Relaxed surfaces of PbNd3Sb4S8Se4 (P1)

Miller indices refer to the conventional cell with roughly a = 12.0 Å, b = 3.9 Å, c = 10.6 Å, alpha = 89.7°, beta = 89.2°, gamma = 90.1°. A slab's termination, or an adsorbate's site, needn't be the most stable one. Unless it was free, the lattice is the bulk crystal's, which may come from another functional.

A (100) slab (3 Nd, 1 Pb, 8 S, 4 Sb and 4 Se atoms), relaxed in r2SCAN+rVV10 with the first 9 atoms held:
20
Lattice="3.9253 0 0 0.0348 10.6511 0 0 0 28.2632" pbc="T T F"
Nd 3.9 0.109 11.874
S 3.884 4.93 12.567
S 1.966 9.502 13.552
Sb 2.169 3.381 13.679
Sb 3.902 7.563 14.414
S 3.895 1.552 14.454
S 1.962 6.119 15.393
Nd 1.934 0.211 16.149
S 3.925 8.855 16.515
Se 2.048 6.522 8.008
Sb 0.425 8.508 8.715
S 1.912 10.295 9.732
Nd 1.952 5.658 10.687
S 0.028 7.652 10.988
S 1.961 2.292 11.488
Se 1.924 3.3 17.157
Pb 3.889 5.348 17.694
Se 3.889 0.43 18.592
Sb 1.93 2.311 19.544
Se 3.888 4.048 20.412

A (101) slab (12 Nd, 4 Pb, 32 S, 16 Sb and 16 Se atoms), relaxed in r2SCAN+rVV10 with the first 40 atoms held:
80
Lattice="7.8507 0 0 0.0518 15.9031 0 0 0 31.5254" pbc="T T F"
Se 1.97 0.296 12.19
Se 5.895 0.296 12.19
S 3.947 7.649 12.6
S 7.872 7.649 12.6
Nd 1.986 5.491 12.711
Nd 5.912 5.491 12.711
Nd 2.005 13.156 12.839
Nd 5.931 13.156 12.839
Sb 2.22 9.439 13.463
Sb 6.146 9.439 13.463
S 3.935 11.296 13.892
S 7.861 11.296 13.892
Sb 0.026 0.775 14.07
Sb 3.951 0.775 14.07
Se 0.019 3.869 14.544
Se 3.945 3.869 14.544
S 0.048 14.283 14.637
S 3.974 14.283 14.637
Se 1.992 6.661 15.763
Se 5.917 6.661 15.763
S 1.958 1.047 16.028
S 5.883 1.047 16.028
Sb 1.996 4.17 16.555
Sb 5.921 4.17 16.555
S 2.014 9.958 16.651
S 5.94 9.958 16.651
Sb 3.954 11.646 17.09
Sb 7.88 11.646 17.09
Pb 0.036 7.818 17.657
Pb 3.961 7.818 17.657
Nd 0.061 15.664 17.815
Nd 3.986 15.664 17.815
S 2.017 13.574 17.978
S 5.943 13.574 17.978
Se 0.021 4.841 18.569
Se 3.947 4.841 18.569
S 1.995 1.449 19.173
S 5.921 1.449 19.173
S 0.051 10.92 19.447
S 3.976 10.92 19.447
Se 2.042 15.614 7.837
S 1.977 9.6 8.079
S 5.901 10.389 8.119
S 5.865 2.884 8.429
S 1.981 2.99 8.495
Sb 5.935 12.705 8.556
Sb 2.022 13.258 8.603
Sb 0.388 4.842 9.019
Sb 4.32 4.769 8.954
Pb 0.202 1.251 9.808
S 5.882 6.681 9.836
Nd 0.086 8.87 9.819
Nd 3.897 8.881 9.809
Pb 3.978 1.315 9.878
S 1.981 6.573 9.998
Se 4.081 13.65 10.327
Se 7.816 13.642 10.321
S 2.008 10.459 11.239
S 0.034 3.952 11.285
S 4.005 3.952 11.269
S 5.936 10.427 11.256
Se 1.992 7.42 20.223
Se 5.918 7.461 20.246
Nd 5.955 12.514 20.642
S 0.072 14.729 20.602
S 3.974 14.73 20.603
Nd 2.03 12.575 20.651
Nd 1.976 4.228 20.816
Nd 5.903 4.229 20.814
Sb 2.302 0.608 21.457
Sb 6.231 0.583 21.453
S 3.902 2.469 21.996
S 7.821 2.463 21.994
Sb 0.041 7.799 21.973
Sb 3.946 7.802 21.971
S 3.946 5.49 22.561
S 7.866 5.486 22.562
Se 4.142 11.67 22.911
Se 7.782 11.675 22.911
Se 5.962 13.045 23.557

A (10-1) slab (6 Nd, 2 Pb, 16 S, 8 Sb and 8 Se atoms), relaxed in r2SCAN+rVV10 with the first 21 atoms held:
40
Lattice="3.9253 0 0 -0.0178 16.1114 0 0 0 32.3325" pbc="T T F"
Se 1.974 4.479 12.283
S 0.004 7.734 12.902
Se 1.987 0.154 13.449
Pb 0.018 2.73 13.649
Nd 0.008 10.616 13.562
Sb 0.025 14.453 14.141
S 1.957 12.539 14.635
Sb 2.203 7.082 14.779
S 1.995 9.461 15.395
S 1.997 3.974 15.659
S -0.008 6.868 16.673
S 0.033 1.307 16.936
Se 0.019 14.336 17.269
Sb 0.011 3.731 17.387
Sb 1.995 12.373 17.798
Nd 1.987 8.127 18.4
Nd 2.003 0.232 18.67
Se 0.021 10.45 18.695
S 2 3.07 19.404
S 0.031 6.47 19.726
Se 1.991 13.445 20.182
S 1.971 12.873 8.753
S 0.019 8.998 9.024
Se 0.019 5.596 9.208
Sb 0.031 11.441 9.822
Sb 1.984 3.712 9.856
Se 0.017 1.326 10.32
Nd 1.989 7.685 10.616
Nd 1.963 15.256 10.598
S 1.968 10.367 11.562
S 0.001 13.588 11.765
S 0.039 0.558 20.72
Se 2 9.098 21.331
Pb 0.062 11.584 21.337
Nd 0.027 3.368 21.527
Sb 0.184 7.163 22.059
S 1.951 5.296 22.581
Sb 1.992 15.918 22.661
S 1.995 2.144 23.25
S 0.026 14.972 23.979

A (20-1) slab (6 Nd, 2 Pb, 16 S, 8 Sb and 8 Se atoms), relaxed in r2SCAN+rVV10 with the first 18 atoms held:
40
Lattice="3.9253 0 0 -0.0526 24.5611 0 0 0 28.7615" pbc="T T F"
S -0.039 19.756 12.413
Sb 1.978 1.404 12.487
Se 0.002 3.433 12.617
Se -0.049 23.856 12.717
S 1.962 9.395 12.942
Sb 2.168 12.621 13.108
Nd -0.026 16.358 13.092
S -0.001 6.459 13.293
Sb 3.902 8.609 14.499
S 1.96 14.675 14.456
Nd 1.968 4.883 14.589
S 1.922 17.834 14.726
S 3.883 11.809 14.833
Se 1.934 21.744 14.802
Sb -0.01 19.805 14.874
Se 1.974 1.653 15.089
Pb -0.035 24.119 15.82
S 1.965 7.335 16.196
S 3.854 16.514 8.165
S 1.923 20.433 9.294
Nd 1.901 15.144 9.514
Sb 3.859 18.725 9.798
S 1.929 17.186 11.186
S 3.86 13.997 11.273
Nd 1.922 21.689 11.882
S 0.005 4.516 16.621
Nd 1.983 12.541 16.972
S 0.033 10.483 17.557
Se 0.021 14.697 17.697
Sb 1.982 17.215 17.728
Se 0.017 19.092 17.801
Sb 1.975 3.097 18.029
Nd -0.007 6.84 18.341
S 0.01 1.524 18.654
S 1.963 5.007 19.518
S 1.934 8.331 19.877
Sb 0.172 10.353 19.97
Se 2.019 12.342 20.03
Se 2 17.035 20.33
Pb 0.055 14.94 20.481

A (10-1) slab (12 Nd, 4 Pb, 32 S, 16 Sb and 16 Se atoms), relaxed in r2SCAN+rVV10 with the first 40 atoms held:
80
Lattice="7.8507 0 0 -0.0178 16.1114 0 0 0 31.9344" pbc="T T F"
S 1.948 1.248 12.385
S 5.873 1.248 12.385
S 3.904 4.648 12.707
S 7.829 4.648 12.707
Se 1.939 11.624 13.163
Se 5.864 11.624 13.163
S 3.894 14.879 13.782
S 7.82 14.879 13.782
Se 1.952 7.299 14.329
Se 5.877 7.299 14.329
Nd 3.917 1.649 14.443
Nd 7.842 1.649 14.443
Pb 3.909 9.875 14.529
Pb 7.834 9.875 14.529
Sb 0.008 5.486 15.021
Sb 3.934 5.486 15.021
S 1.94 3.572 15.515
S 5.866 3.572 15.515
Sb 2.168 14.227 15.659
Sb 6.093 14.227 15.659
S 1.978 0.494 16.275
S 5.903 0.494 16.275
S 1.962 11.119 16.539
S 5.887 11.119 16.539
S 3.883 14.013 17.554
S 7.808 14.013 17.554
S -0.001 8.452 17.816
S 3.924 8.452 17.816
Se 0.002 5.37 18.149
Se 3.927 5.37 18.149
Sb 3.902 10.876 18.267
Sb 7.827 10.876 18.267
Sb 1.978 3.407 18.679
Sb 5.903 3.407 18.679
Nd 1.953 15.272 19.28
Nd 5.878 15.272 19.28
Nd 1.968 7.376 19.55
Nd 5.894 7.376 19.55
Se 0.004 1.483 19.575
Se 3.929 1.483 19.575
Sb 2.08 5.809 8.027
S 5.972 2.117 8.61
S 1.983 2.192 8.559
S 1.684 7.958 8.863
S 0.082 5.1 9.537
S 3.869 5.25 9.615
S 7.798 15.178 9.808
Se 7.83 12.92 9.941
S 3.903 15.564 9.918
Sb 0.073 2.545 10.036
Se 3.88 12.427 10.057
Sb 4 1.861 10.27
Sb 2.047 10.611 10.805
Sb 5.818 10.673 10.805
Nd 5.876 6.23 11.449
Nd 1.924 6.359 11.406
Se 3.959 8.817 11.609
Nd 1.957 14.549 11.655
Nd 5.834 14.535 11.67
Se 7.725 8.565 11.77
S 5.886 10.235 20.214
S 2.002 10.098 20.344
S 3.885 13.579 20.628
S -0.002 13.576 20.695
Se 1.931 4.424 21.121
Se 5.919 4.422 21.124
S 0.011 7.76 21.71
S 4.024 7.601 21.795
Se 1.945 0.116 22.216
Pb 0.017 2.462 22.212
Pb 3.904 2.663 22.16
Nd 7.811 10.752 22.193
Se 5.851 0.053 22.28
Nd 4.045 10.488 22.29
Sb 7.796 14.545 22.943
Sb 3.871 14.051 23.026
Sb 6.014 7.138 23.208
S 5.797 12.449 23.439
S 2.095 12.07 23.507
S 6.02 9.384 24.082
